Relaxed structures from a DFT study of Al on Si's site next to interstitial O in Si (Fd-3m)

They can include metastable forms and reference structures, such as a clean host or a free molecule. Learned potentials proposed many of the starting structures, and made any amorphous part.

A periodic cell (AlOSi255, charge +1), relaxed in HSE06:
257
Lattice="-10.8781 10.8781 10.8781 10.8781 -10.8781 10.8781 10.8781 10.8781 -10.8781" pbc="T T T"
Si 9.511 9.52 -9.513
Si 10.881 8.162 -8.162
Si 9.525 6.806 -6.804
Si 8.144 8.157 -5.458
Si 13.601 8.151 -5.46
Si 10.87 10.883 -5.46
Si 5.437 5.443 -5.427
Si 9.523 4.08 -4.077
Si 6.799 6.804 -4.077
Si 12.239 6.782 -4.114
Si 9.501 9.521 -4.114
Si 6.789 12.244 -4.094
Si 4.078 14.969 -4.079
Si 4.094 4.129 -4.004
Si 10.848 8.13 -2.787
Si 5.447 2.729 -2.681
Si 10.88 2.717 -2.718
Si 16.322 2.726 -2.722
Si 8.154 5.436 -2.721
Si 13.591 5.426 -2.747
Si 2.714 5.471 -2.675
Si 5.436 8.162 -2.718
Si 2.719 10.878 -2.719
Si 8.145 10.873 -2.747
Si 5.444 13.603 -2.722
Si 2.724 16.285 -2.675
Si 12.206 9.488 -1.46
Si 14.959 1.362 -1.364
Si 12.241 4.079 -1.365
Si 9.516 6.797 -1.373
Si 14.959 6.781 -1.401
Si 6.798 9.522 -1.365
Si 4.081 12.24 -1.364
Si 9.5 12.24 -1.401
Si 4.082 1.363 -1.335
Si 9.541 1.362 -1.334
Si 1.352 4.087 -1.342
Si 6.807 4.088 -1.337
Si 4.081 6.823 -1.334
Si 1.357 14.934 -1.334
Si 1.356 20.393 -1.335
Si 13.531 8.113 -0.096
Si 10.832 10.812 -0.096
Si -0.007 0.005 0.012
Si 5.445 -0.005 0.012
Si 10.894 -0.003 0.014
Si 16.3 0.003 0.014
Si 2.714 2.726 0.012
Si 8.166 2.72 0.011
Si 13.601 2.723 -0.004
Si 5.438 5.447 0.011
Si 10.872 5.436 -0.011
Si 2.715 8.175 0.014
Si 8.155 8.153 -0.011
Si 5.442 10.882 -0.004
Si 2.722 13.581 0.014
Si -0.001 16.309 0.011
Si 14.943 -1.362 1.363
Si 1.345 1.374 1.367
Si 6.804 1.358 1.365
Si 12.25 1.362 1.363
Si 17.666 1.367 1.362
Si 4.077 4.085 1.365
Si 9.522 4.081 1.365
Si 14.951 4.088 1.359
Si 1.352 6.809 1.362
Si 6.8 6.803 1.365
Si 12.227 6.791 1.357
Si 4.081 9.531 1.363
Si 9.509 9.508 1.357
Si 1.357 12.225 1.363
Si 6.807 12.232 1.359
Si 4.086 14.947 1.362
Si -1.362 14.953 1.365
Si 1.361 17.671 1.365
Si 2.719 0 2.713
Si 8.167 -0.004 2.717
Si 13.597 0 2.727
Si 19.026 0.004 2.717
Si -0.03 2.748 2.714
Si 5.435 2.716 2.716
Si 10.888 2.723 2.717
Si 16.309 2.729 2.721
Si 2.714 5.449 2.717
Si 8.145 5.427 2.72
Si 13.59 5.445 2.721
Si 10.833 8.114 2.712
Si -0.01 8.166 2.721
Si 5.441 8.169 2.717
Si 2.719 10.878 2.727
Si 8.163 10.872 2.721
Si -0.004 13.587 2.717
Si 5.448 13.59 2.721
Si -2.708 16.33 2.72
Si 2.723 16.307 2.717
Si 14.956 -4.082 4.086
Si 1.361 -1.358 4.069
Si 6.811 -1.372 4.07
Si 12.24 -1.364 4.08
Si 17.664 -1.359 4.07
Si -1.373 1.372 4.07
Si 4.076 1.358 4.069
Si 9.53 1.359 4.07
Si 14.954 1.364 4.08
Si 1.347 4.092 4.07
Si 6.791 4.072 4.074
Si 12.238 4.082 4.086
Si -1.383 6.818 4.076
Si 4.077 6.811 4.07
Si 9.492 6.773 4.091
Si 14.913 6.837 4.083
Si 1.354 9.521 4.08
Si 6.801 9.519 4.086
Si -1.363 12.237 4.086
Si 4.083 12.235 4.08
Si 9.556 12.194 4.083
Si 1.36 14.945 4.07
Si -4.054 14.983 4.091
Si 12.062 9.343 4.272
Si 8.169 -2.733 5.428
Si 13.594 -2.723 5.444
Si 5.445 -0.005 5.418
Si 10.884 0 5.434
Si 16.309 0 5.434
Si -2.732 2.733 5.428
Si 2.714 2.727 5.418
Si 8.171 2.721 5.421
Si 13.6 2.723 5.444
Si -0.015 5.45 5.428
Si 5.44 5.452 5.421
Si -2.75 8.173 5.429
Si 2.719 8.166 5.434
Si -0.005 10.875 5.444
Si 5.442 10.881 5.444
Si 2.719 13.59 5.434
Si -0.003 16.304 5.421
Si 10.878 5.435 5.451
Si 13.576 8.101 5.543
Si 8.154 8.159 5.451
Si -5.383 10.899 5.543
Si 10.82 10.857 5.543
Si -2.716 13.597 5.451
Si 6.805 -4.086 6.787
Si 12.237 -4.091 6.799
Si 4.083 -1.365 6.771
Si 9.527 -1.366 6.784
Si 14.954 -1.36 6.799
Si 1.354 1.365 6.771
Si 6.815 1.358 6.764
Si 12.239 1.36 6.799
Si -1.367 4.086 6.787
Si 4.076 4.096 6.764
Si 9.517 4.074 6.801
Si -4.087 6.806 6.801
Si 1.352 6.808 6.784
Si 6.793 6.798 6.801
Si -6.804 9.523 6.833
Si -1.373 9.518 6.799
Si 4.079 9.52 6.799
Si 1.359 12.236 6.799
Si 6.81 12.238 6.799
Si 4.085 14.948 6.784
Si 12.221 6.749 6.874
Si 9.468 9.503 6.874
Si -4.031 12.253 6.874
Si 5.439 -2.72 8.135
Si 2.719 0 8.115
Si 8.171 0.006 8.131
Si -0.001 2.72 8.135
Si 5.467 2.749 8.091
Si 2.724 5.452 8.131
Si 10.874 -8.155 8.177
Si 8.158 -5.44 8.156
Si 10.871 -2.725 8.156
Si 10.879 2.717 8.16
Si -2.721 5.44 8.156
Si 8.161 5.442 8.157
Si 10.868 8.149 8.197
Si -5.437 8.155 8.177
Si -0.006 8.153 8.156
Si 5.435 8.161 8.16
Si -8.159 10.878 8.194
Si -2.688 10.873 8.203
Si 2.719 10.878 8.159
Si 8.126 10.883 8.203
Si 4.109 1.391 9.418
Si 9.509 -9.511 9.536
Si 6.794 -6.785 9.523
Si 9.503 -4.075 9.523
Si 6.816 -1.362 9.477
Si 12.235 -1.362 9.514
Si 9.518 1.356 9.513
Si -4.066 4.075 9.523
Si 1.357 4.097 9.477
Si 6.799 4.081 9.505
Si -6.792 6.791 9.536
Si -1.356 6.785 9.523
Si 4.075 6.799 9.513
Si 9.509 6.79 9.541
Si -4.072 9.511 9.536
Si 1.357 9.516 9.514
Si 6.774 9.516 9.544
Si 5.484 0.066 10.782
Si 2.785 2.765 10.782
Si 8.146 -8.144 10.887
Si 5.422 -5.419 10.88
Si 10.863 -5.427 10.887
Si 8.138 -2.703 10.88
Si 10.874 -0.004 10.874
Si -2.7 2.703 10.88
Si 8.161 2.725 10.867
Si -5.426 5.427 10.886
Si 0.016 5.419 10.88
Si 5.443 5.442 10.867
Si -2.708 8.144 10.886
Si -8.154 8.152 10.89
Si 2.715 8.155 10.874
Si 8.149 8.159 10.889
Si 3.945 -1.226 11.956
Si 1.492 1.227 11.956
Si 9.471 -6.752 12.244
Si 6.69 -3.971 12.242
Si 9.509 -1.354 12.238
Si 6.806 1.37 12.235
Si -1.252 3.971 12.242
Si 4.088 4.088 12.235
Si -4.033 6.752 12.244
Si 1.365 6.79 12.238
Si 6.793 6.797 12.243
Si -6.786 9.505 12.245
Si -1.351 9.511 12.24
O 2.719 0 12.472
Si 8.087 -5.368 13.594
Si 5.258 -2.539 13.593
Si 8.152 0.006 13.599
Si 0.18 2.539 13.593
Si 5.482 2.764 13.59
Si -2.65 5.368 13.594
Si 2.725 5.433 13.599
Si -5.411 8.13 13.592
Si 0.007 8.149 13.599
Si 5.428 8.155 13.595
Al 2.719 0 14.267
Si -6.787 6.786 14.948
Si 6.779 -6.776 14.954
Si 6.759 -1.316 14.961
Si 1.402 4.041 14.961
Si -4.057 4.06 14.954
Si -1.341 6.776 14.954
Si 4.254 1.535 15.15
Si 5.424 -5.409 16.307
Si -2.691 2.705 16.307
Si -5.426 5.428 16.306
Si 0.014 5.409 16.307
Si 2.74 2.777 16.421
Si 1.364 1.355 17.711
Si -1.353 4.072 17.679

A periodic cell (AlOSi255, charge -1), relaxed in HSE06:
257
Lattice="-10.8781 10.8781 10.8781 10.8781 -10.8781 10.8781 10.8781 10.8781 -10.8781" pbc="T T T"
Si 9.517 9.517 -9.518
Si 10.881 8.162 -8.158
Si 8.159 10.876 -8.156
Si 9.523 6.805 -6.8
Si 14.95 6.801 -6.802
Si 6.799 9.516 -6.797
Si 10.876 5.442 -5.439
Si 8.162 8.16 -5.436
Si 13.594 8.158 -5.439
Si 9.517 4.079 -4.08
Si 6.8 6.797 -4.081
Si 12.233 6.802 -4.078
Si 4.081 9.518 -4.079
Si 9.52 9.518 -4.073
Si 6.793 12.239 -4.085
Si 4.072 4.124 -4.038
Si 13.593 5.382 -2.78
Si 5.439 2.724 -2.721
Si 10.877 2.718 -2.72
Si 8.162 5.442 -2.717
Si 2.72 5.471 -2.689
Si 5.442 8.16 -2.718
Si 10.887 8.172 -2.703
Si 2.721 10.879 -2.72
Si 8.151 10.883 -2.727
Si 5.435 13.6 -2.723
Si 2.715 16.305 -2.707
Si 14.985 6.7 -1.46
Si 4.08 1.361 -1.363
Si 9.526 1.359 -1.352
Si 14.952 1.357 -1.358
Si 20.395 1.355 -1.357
Si 1.364 4.08 -1.357
Si 6.799 4.081 -1.359
Si 12.236 4.078 -1.363
Si 17.687 4.061 -1.368
Si 9.522 6.804 -1.356
Si 1.361 9.522 -1.358
Si 6.803 9.518 -1.36
Si 4.08 12.238 -1.36
Si 9.517 12.224 -1.365
Si 1.359 14.949 -1.352
Si 6.796 14.957 -1.362
Si 4.077 17.676 -1.362
Si 4.081 6.818 -1.341
Si 13.642 8.023 -0.121
Si 5.438 0.002 -0.002
Si 10.883 0 0.004
Si 16.306 0 0.011
Si 2.722 2.718 0
Si 8.16 2.721 0
Si 13.595 2.719 -0.001
Si 19.042 2.71 0.002
Si 0.008 5.432 0.002
Si 5.441 5.442 0.003
Si 10.884 5.447 0.006
Si 16.33 5.415 -0.016
Si 2.719 8.169 0.011
Si 8.166 8.165 0.007
Si 5.441 10.877 -0.002
Si 2.718 13.591 0.004
Si 2.716 19.037 -0.002
Si 0 21.752 0
Si 9.518 -1.359 1.358
Si 14.954 -1.364 1.363
Si 4.065 -1.346 1.356
Si 1.36 1.359 1.358
Si 6.798 1.361 1.358
Si 12.239 1.361 1.363
Si 17.676 1.358 1.363
Si -1.346 4.064 1.359
Si 4.08 4.08 1.36
Si 9.519 4.082 1.358
Si 14.96 4.077 1.356
Si 1.361 6.798 1.363
Si 6.802 6.8 1.361
Si 12.257 6.806 1.356
Si -1.358 9.515 1.356
Si 4.082 9.52 1.363
Si 9.528 9.525 1.367
Si 1.357 12.236 1.362
Si 6.802 12.237 1.356
Si 4.077 14.957 1.358
Si 1.357 17.677 1.358
Si 5.415 -2.697 2.72
Si 16.317 -2.722 2.721
Si 2.713 0.006 2.721
Si 8.158 0.002 2.717
Si 13.603 0.001 2.715
Si 0.007 2.712 2.722
Si 5.434 2.716 2.72
Si 10.877 2.723 2.719
Si 16.318 2.72 2.72
Si -2.698 5.417 2.715
Si 2.72 5.438 2.722
Si 8.15 5.43 2.722
Si 13.601 5.437 2.717
Si -0.002 8.156 2.72
Si 5.441 8.157 2.721
Si 10.879 8.158 2.733
Si -2.719 10.874 2.717
Si 2.717 10.872 2.715
Si 8.16 10.881 2.723
Si -0.004 13.597 2.719
Si 5.438 13.594 2.713
Si -2.711 16.325 2.722
Si 2.716 16.316 2.717
Si 9.516 -4.073 4.072
Si 1.358 -1.356 4.081
Si 6.795 -1.354 4.076
Si 12.251 -1.363 4.066
Si -1.36 1.359 4.083
Si 4.075 1.36 4.081
Si 9.518 1.362 4.077
Si 14.957 1.361 4.078
Si -4.082 4.084 4.08
Si 1.359 4.078 4.083
Si 6.792 4.074 4.078
Si 12.238 4.081 4.079
Si -1.365 6.8 4.08
Si 4.08 6.797 4.081
Si 9.515 6.788 4.066
Si 1.358 9.518 4.078
Si 6.802 9.516 4.08
Si -1.362 12.236 4.079
Si 4.081 12.223 4.066
Si 1.357 14.956 4.077
Si 6.791 14.959 4.072
Si 12.135 9.482 4.197
Si 10.875 -5.426 5.444
Si 8.165 -2.715 5.426
Si 13.602 -2.72 5.438
Si 0 0.001 5.445
Si 5.438 0.002 5.439
Si 10.901 0.003 5.415
Si 16.315 0 5.436
Si -2.722 2.722 5.439
Si 2.718 2.718 5.445
Si 8.155 2.72 5.439
Si 13.598 2.722 5.438
Si -0.004 5.44 5.439
Si 5.437 5.434 5.442
Si 10.877 5.44 5.439
Si -2.73 8.166 5.435
Si 2.718 8.16 5.436
Si 8.162 8.155 5.438
Si -0.004 10.876 5.438
Si 5.438 10.872 5.438
Si -2.722 13.597 5.439
Si 2.715 13.573 5.414
Si 8.144 13.6 5.444
Si -5.437 16.313 5.438
Si 5.433 16.31 5.426
Si 13.58 8.151 5.458
Si -5.432 10.894 5.458
Si 10.814 10.878 5.499
Si 6.811 -4.092 6.773
Si 12.241 -4.071 6.803
Si 4.082 -1.364 6.796
Si 9.554 -1.36 6.761
Si 1.363 1.356 6.807
Si 6.795 1.363 6.8
Si 12.241 1.361 6.797
Si -1.359 4.077 6.802
Si 4.078 4.076 6.805
Si 9.518 4.08 6.798
Si 14.956 4.083 6.798
Si -4.084 6.802 6.797
Si 1.357 6.804 6.793
Si 6.799 6.797 6.797
Si 12.243 6.783 6.813
Si -1.364 9.519 6.798
Si 4.078 9.515 6.799
Si 9.471 9.524 6.842
Si -4.065 12.232 6.813
Si 1.358 12.234 6.797
Si 6.79 12.234 6.803
Si 4.079 14.92 6.76
Si 5.457 -2.739 8.126
Si 8.213 0.004 8.099
Si 10.876 -8.158 8.164
Si 8.162 -5.444 8.153
Si 10.885 -2.714 8.155
Si 2.726 -0.008 8.165
Si 0.001 2.717 8.164
Si 5.424 2.709 8.175
Si 10.878 2.72 8.158
Si -2.722 5.441 8.156
Si 2.713 5.446 8.151
Si 8.154 5.435 8.161
Si -5.444 8.163 8.157
Si -0.004 8.161 8.155
Si 5.437 8.154 8.16
Si 10.872 8.157 8.157
Si -2.709 10.881 8.171
Si 2.718 10.875 8.158
Si 8.125 10.877 8.19
Si 5.432 13.59 8.155
Si 6.895 -1.388 9.42
Si 9.535 -4.091 9.51
Si 1.384 -1.363 9.545
Si 4.08 1.334 9.545
Si 9.518 1.361 9.515
Si 1.372 4.08 9.513
Si 6.793 4.074 9.522
Si -1.36 6.8 9.516
Si 4.078 6.793 9.518
Si 9.516 6.797 9.519
Si -4.08 9.52 9.517
Si 1.359 9.516 9.518
Si 6.778 9.515 9.538
Si 12.235 9.517 9.515
Si 5.571 -0.044 10.76
Si 8.181 -2.733 10.862
Si 0.004 0.022 10.894
Si 10.877 0.001 10.877
Si -2.719 2.722 10.874
Si 2.696 2.716 10.894
Si 8.15 2.713 10.884
Si -5.444 5.441 10.876
Si -0.003 5.438 10.874
Si 5.431 5.431 10.885
Si 10.875 5.437 10.879
Si -2.723 8.162 10.876
Si 2.719 8.155 10.876
Si 8.154 8.156 10.881
Si 4.297 -1.581 11.955
Si 6.837 -4.119 12.22
Si 6.791 1.341 12.234
Si 1.193 1.527 12.239
Si 4.072 4.068 12.245
Si 9.515 4.078 12.236
Si -1.437 4.155 12.237
Si -4.115 6.834 12.235
Si 1.359 6.795 12.234
Si 6.797 6.794 12.239
O 3.263 -0.559 12.586
Si 5.49 -2.772 13.579
Si 5.44 2.719 13.61
Si -0.113 2.832 13.608
Si 2.715 5.437 13.601
Si -2.773 5.491 13.596
Si 0.003 8.158 13.591
Al 2.457 0.26 13.829
Si 6.809 4.082 14.945
Si 4.072 -4.068 14.95
Si 6.787 -1.354 14.95
Si -1.374 1.372 14.967
Si 1.346 4.092 14.967
Si 4.08 6.795 14.958
Si 4.116 1.461 15.073
Si 5.43 -5.43 16.313
Si 2.718 2.78 16.376
Si 4.075 -1.357 17.674
Si 1.352 1.366 17.682
Si -1.359 4.077 17.674
Si 2.716 0.003 19.035

A periodic cell (AlOSi255, charge +1), relaxed in DD-r2SCAN (8.5% exact exchange):
257
Lattice="-10.8755 10.8755 10.8755 10.8755 -10.8755 10.8755 10.8755 10.8755 -10.8755" pbc="T T T"
Si 10.868 10.88 -10.863
Si 9.509 9.518 -9.511
Si 10.877 8.16 -8.16
Si 9.522 6.804 -6.802
Si 13.598 8.15 -5.459
Si 8.142 8.155 -5.456
Si 10.867 10.88 -5.459
Si 5.436 5.442 -5.426
Si 9.52 4.079 -4.076
Si 6.797 6.802 -4.076
Si 12.236 6.781 -4.113
Si 9.499 9.518 -4.113
Si 6.787 12.241 -4.093
Si 4.077 14.966 -4.078
Si 4.093 4.126 -4.005
Si 10.846 8.129 -2.785
Si 5.446 2.728 -2.681
Si 10.877 2.717 -2.717
Si 16.317 2.725 -2.721
Si 8.152 5.435 -2.72
Si 13.588 5.425 -2.746
Si 2.713 5.469 -2.675
Si 5.435 8.16 -2.717
Si 2.718 10.875 -2.719
Si 8.142 10.87 -2.746
Si 5.442 13.599 -2.721
Si 2.723 16.282 -2.675
Si 12.204 9.486 -1.458
Si 14.955 1.362 -1.363
Si 12.237 4.078 -1.365
Si 9.514 6.796 -1.372
Si 14.955 6.779 -1.401
Si 6.796 9.519 -1.365
Si 4.079 12.237 -1.363
Si 9.497 12.237 -1.401
Si 4.08 1.363 -1.335
Si 9.538 1.362 -1.334
Si 20.382 1.366 -1.341
Si 1.351 4.087 -1.341
Si 6.805 4.087 -1.337
Si 4.079 6.82 -1.334
Si 1.356 14.931 -1.334
Si 4.084 17.664 -1.341
Si 1.355 20.388 -1.335
Si 13.529 8.112 -0.094
Si 10.83 10.811 -0.094
Si 5.443 -0.005 0.012
Si 10.891 -0.003 0.013
Si 16.296 0.003 0.013
Si 2.713 2.725 0.012
Si 8.164 2.719 0.011
Si 13.597 2.723 -0.004
Si 5.437 5.446 0.011
Si 10.87 5.435 -0.01
Si 2.714 8.173 0.013
Si 8.153 8.152 -0.01
Si 5.44 10.879 -0.004
Si 2.721 13.578 0.013
Si -0.001 16.305 0.011
Si 2.723 19.026 0.012
Si 14.94 -1.362 1.363
Si 1.345 1.373 1.367
Si 6.802 1.358 1.365
Si 12.246 1.362 1.363
Si 17.661 1.366 1.362
Si 4.075 4.084 1.365
Si 9.52 4.08 1.364
Si 14.947 4.087 1.359
Si 1.351 6.807 1.362
Si 6.798 6.802 1.364
Si 12.224 6.79 1.357
Si 4.079 9.529 1.363
Si 9.508 9.507 1.357
Si 1.356 12.222 1.363
Si 6.805 12.229 1.359
Si -1.362 14.949 1.364
Si 4.084 14.944 1.362
Si 1.36 17.667 1.365
Si 2.718 0 2.713
Si 8.165 -0.004 2.717
Si 13.593 0 2.726
Si 19.021 0.004 2.717
Si -0.029 2.747 2.714
Si 5.433 2.716 2.715
Si 10.885 2.722 2.716
Si 16.304 2.728 2.72
Si 2.713 5.447 2.717
Si 8.143 5.426 2.719
Si 13.587 5.444 2.721
Si 10.832 8.115 2.713
Si -0.01 8.164 2.72
Si 5.44 8.167 2.716
Si 2.718 10.875 2.726
Si 8.161 10.869 2.721
Si -0.004 13.584 2.716
Si 5.446 13.587 2.72
Si -2.708 16.325 2.719
Si 2.722 16.304 2.717
Si 14.952 -4.081 4.085
Si 1.36 -1.358 4.069
Si 6.808 -1.371 4.069
Si 12.237 -1.364 4.079
Si 17.659 -1.358 4.069
Si -1.373 1.371 4.069
Si 4.075 1.357 4.069
Si 9.527 1.358 4.069
Si 14.95 1.364 4.08
Si 1.346 4.091 4.069
Si 6.789 4.071 4.073
Si 12.234 4.081 4.085
Si -1.383 6.816 4.075
Si 4.076 6.809 4.069
Si 9.49 6.772 4.089
Si 14.91 6.835 4.082
Si 1.354 9.519 4.08
Si 6.799 9.516 4.085
Si -1.363 12.235 4.085
Si 4.082 12.232 4.079
Si 9.553 12.193 4.082
Si 1.359 14.942 4.069
Si -4.054 14.979 4.089
Si 12.063 9.345 4.269
Si 8.167 -2.732 5.427
Si 13.591 -2.723 5.443
Si 5.444 -0.004 5.417
Si 10.882 0 5.433
Si 16.305 0 5.433
Si -2.731 2.732 5.427
Si 2.713 2.726 5.417
Si 8.168 2.721 5.42
Si 13.596 2.723 5.443
Si -0.015 5.449 5.427
Si 10.875 5.434 5.45
Si 5.438 5.451 5.42
Si -2.749 8.171 5.429
Si 2.718 8.164 5.433
Si 8.151 8.157 5.449
Si -0.005 10.873 5.443
Si 5.44 10.878 5.443
Si -2.716 13.594 5.45
Si 2.718 13.587 5.433
Si -0.003 16.3 5.42
Si 13.573 8.1 5.541
Si -5.383 10.896 5.54
Si 10.818 10.855 5.54
Si 6.803 -4.085 6.786
Si 12.234 -4.09 6.798
Si 4.082 -1.364 6.769
Si 9.524 -1.366 6.783
Si 14.951 -1.36 6.798
Si 1.353 1.364 6.77
Si 6.812 1.357 6.763
Si 12.236 1.359 6.798
Si -1.367 4.085 6.786
Si 4.075 4.095 6.763
Si 9.514 4.073 6.8
Si -4.086 6.804 6.8
Si 1.352 6.806 6.783
Si 6.791 6.796 6.8
Si -6.802 9.52 6.833
Si -1.372 9.516 6.798
Si 4.077 9.518 6.798
Si 1.358 12.233 6.798
Si 6.808 12.235 6.798
Si 4.084 14.945 6.783
Si 12.218 6.749 6.871
Si 9.467 9.501 6.871
Si -4.031 12.25 6.871
Si 5.437 -2.719 8.133
Si 2.718 0 8.114
Si 8.169 0.006 8.129
Si -0.002 2.719 8.133
Si 5.465 2.747 8.091
Si 2.723 5.451 8.129
Si 10.871 -8.153 8.176
Si 8.156 -5.438 8.154
Si 10.869 -2.724 8.154
Si 10.876 2.716 8.158
Si -2.721 5.438 8.154
Si 8.159 5.441 8.155
Si 10.865 8.147 8.195
Si -5.435 8.153 8.176
Si -0.006 8.151 8.154
Si 5.434 8.159 8.158
Si -8.158 10.875 8.192
Si -2.689 10.871 8.2
Si 2.718 10.875 8.157
Si 8.124 10.88 8.2
Si 4.107 1.389 9.417
Si 6.792 -6.784 9.521
Si 9.501 -4.074 9.521
Si 6.814 -1.362 9.475
Si 12.232 -1.362 9.512
Si 9.515 1.356 9.511
Si -4.066 4.074 9.521
Si 1.356 4.096 9.475
Si 6.797 4.08 9.504
Si -1.356 6.784 9.521
Si 4.074 6.797 9.511
Si 9.506 6.788 9.538
Si -4.071 9.509 9.534
Si 1.356 9.514 9.512
Si 6.773 9.514 9.541
Si 5.481 0.064 10.781
Si 2.782 2.763 10.781
Si 8.143 -8.143 10.884
Si 5.42 -5.418 10.877
Si 10.86 -5.426 10.884
Si 8.136 -2.702 10.877
Si 10.871 -0.004 10.872
Si -2.7 2.702 10.877
Si 8.158 2.724 10.865
Si -5.425 5.426 10.884
Si 0.016 5.418 10.877
Si 5.441 5.44 10.865
Si -2.708 8.143 10.884
Si 2.714 8.153 10.872
Si 8.147 8.156 10.886
Si 3.945 -1.228 11.953
Si 1.49 1.228 11.954
Si 9.469 -6.751 12.241
Si 6.69 -3.973 12.238
Si 9.506 -1.354 12.235
Si 6.803 1.369 12.233
Si -1.255 3.973 12.238
Si 4.087 4.086 12.233
Si -4.034 6.751 12.241
Si 1.364 6.789 12.235
Si 6.791 6.795 12.24
Si -6.785 9.503 12.242
Si -1.351 9.509 12.238
O 2.718 0 12.464
Si 8.086 -5.368 13.592
Si 5.259 -2.541 13.588
Si 8.15 0.006 13.596
Si 0.177 2.541 13.588
Si 5.479 2.761 13.588
Si -2.651 5.369 13.592
Si 2.724 5.432 13.596
Si -5.411 8.129 13.589
Si 0.006 8.147 13.596
Si 5.426 8.154 13.592
Al 2.719 -0.001 14.255
Si -6.786 6.785 14.944
Si 6.777 -6.775 14.951
Si 6.758 -1.317 14.957
Si 1.4 4.04 14.957
Si -4.057 4.059 14.951
Si -1.342 6.775 14.951
Si 4.248 1.53 15.144
Si 5.422 -5.409 16.304
Si -2.691 2.705 16.304
Si -5.425 5.427 16.302
Si 0.013 5.409 16.304
Si 2.738 2.775 16.416
Si 1.362 1.356 17.708
Si -1.354 4.071 17.675
